Relaxed structures: Fm-3m RbI(110) on Pnma YAlO3(100)

1 cell of RbI(110) on 1 of YAlO3(100), with [1-10] along [001]; the film is strained by +0.6% and −0.1% in the plane and +0.1% along its normal. The learned potential PET-MAD placed the film on the substrate, for up to three pairs of terminations. DFT then relaxed up to 6 Å on each side of the interface, with the rest of the substrate held and the rest of the film rigid, and the same atoms of each slab alone.

The interface (14 Al, 7 I, 42 O, 7 Rb and 14 Y atoms), relaxed in r2SCAN+rVV10:
84
Lattice="5.168 0 0 0 7.3587 0 0 0 50.4" pbc="T T F"
O 3.519 0.122 7.409
O 3.518 3.56 7.407
O 0.43 1.84 8.129
Y 2.726 5.521 8.062
O 4.953 5.519 8.334
Al 5.046 0.093 8.41
Al 5.045 3.587 8.409
Y 2.62 1.843 8.489
O 1.501 3.975 9.367
O 1.502 7.061 9.368
O 4.131 0.306 9.966
O 4.129 3.371 9.964
Y 0.118 5.519 10.677
O 2.152 1.84 10.856
Al 2.581 0.017 10.966
Al 2.581 3.662 10.967
O 3.006 5.519 11.05
Y 5.117 1.84 11.294
O 1.078 4.005 12.089
O 1.078 7.032 12.09
O 3.65 0.322 12.549
O 3.65 3.357 12.549
Y 2.523 5.519 13.37
O 0.429 1.84 13.536
Al 0 0 13.647
Al 0 3.679 13.647
O 4.739 5.519 13.758
Y 2.645 1.84 13.923
O 1.518 4.001 14.744
O 1.518 7.037 14.744
O 4.102 0.322 15.203
O 4.102 3.357 15.203
Y 0.061 5.519 16.024
O 2.155 1.84 16.189
Al 2.584 0 16.301
Al 2.584 3.679 16.301
O 3.013 5.519 16.412
Y 5.107 1.84 16.577
O 1.066 4.001 17.399
O 1.066 7.037 17.399
O 3.65 0.322 17.857
O 3.65 3.357 17.857
Y 2.523 5.519 18.678
O 0.429 1.84 18.844
Al 0 0 18.955
Al 0 3.679 18.955
O 4.739 5.519 19.066
Y 2.645 1.84 19.231
O 1.531 3.999 20.041
O 1.531 7.039 20.041
O 4.104 0.317 20.537
O 4.104 3.363 20.537
Y 0.056 5.519 21.279
O 2.167 1.84 21.526
Al 2.59 3.685 21.641
Al 2.59 7.354 21.641
O 3.032 5.52 21.759
Y 5.08 1.84 21.92
O 1.036 4.015 22.634
O 1.036 7.024 22.634
O 3.642 0.319 23.296
O 3.642 3.361 23.296
Y 2.536 5.52 24.069
O 0.34 1.84 24.161
Al 0.116 3.753 24.173
Al 0.116 7.286 24.173
O 4.704 5.52 24.51
Y 2.477 1.84 24.748
O 1.581 3.862 25.243
O 1.581 7.177 25.243
Rb 0.275 5.521 27.307
I 4.266 1.843 27.36
Rb 2.069 1.842 30.09
I 2.442 5.521 30.096
I 4.834 1.846 32.684
Rb 4.834 5.526 32.684
Rb 2.25 1.846 35.272
I 2.25 5.526 35.272
I 4.834 1.846 37.861
Rb 4.834 5.526 37.861
Rb 2.253 1.85 40.484
I 2.249 5.53 40.493
Rb 4.836 5.526 42.93
I 4.835 1.851 43.006

The strained slab of Fm-3m RbI(110) alone (7 I and 7 Rb atoms), relaxed in r2SCAN+rVV10:
14
Lattice="5.168 0 0 0 7.3587 0 0 0 28.8" pbc="T T F"
I 4.832 1.853 6.66
Rb 4.831 5.529 6.751
Rb 2.249 1.85 9.182
I 2.248 5.53 9.196
I 4.837 1.851 11.817
Rb 4.837 5.53 11.817
Rb 2.252 1.851 14.406
I 2.252 5.53 14.406
I 4.837 1.851 16.994
Rb 4.837 5.53 16.994
Rb 2.255 1.855 19.617
I 2.251 5.534 19.627
I 4.837 1.855 22.14
Rb 4.838 5.53 22.064
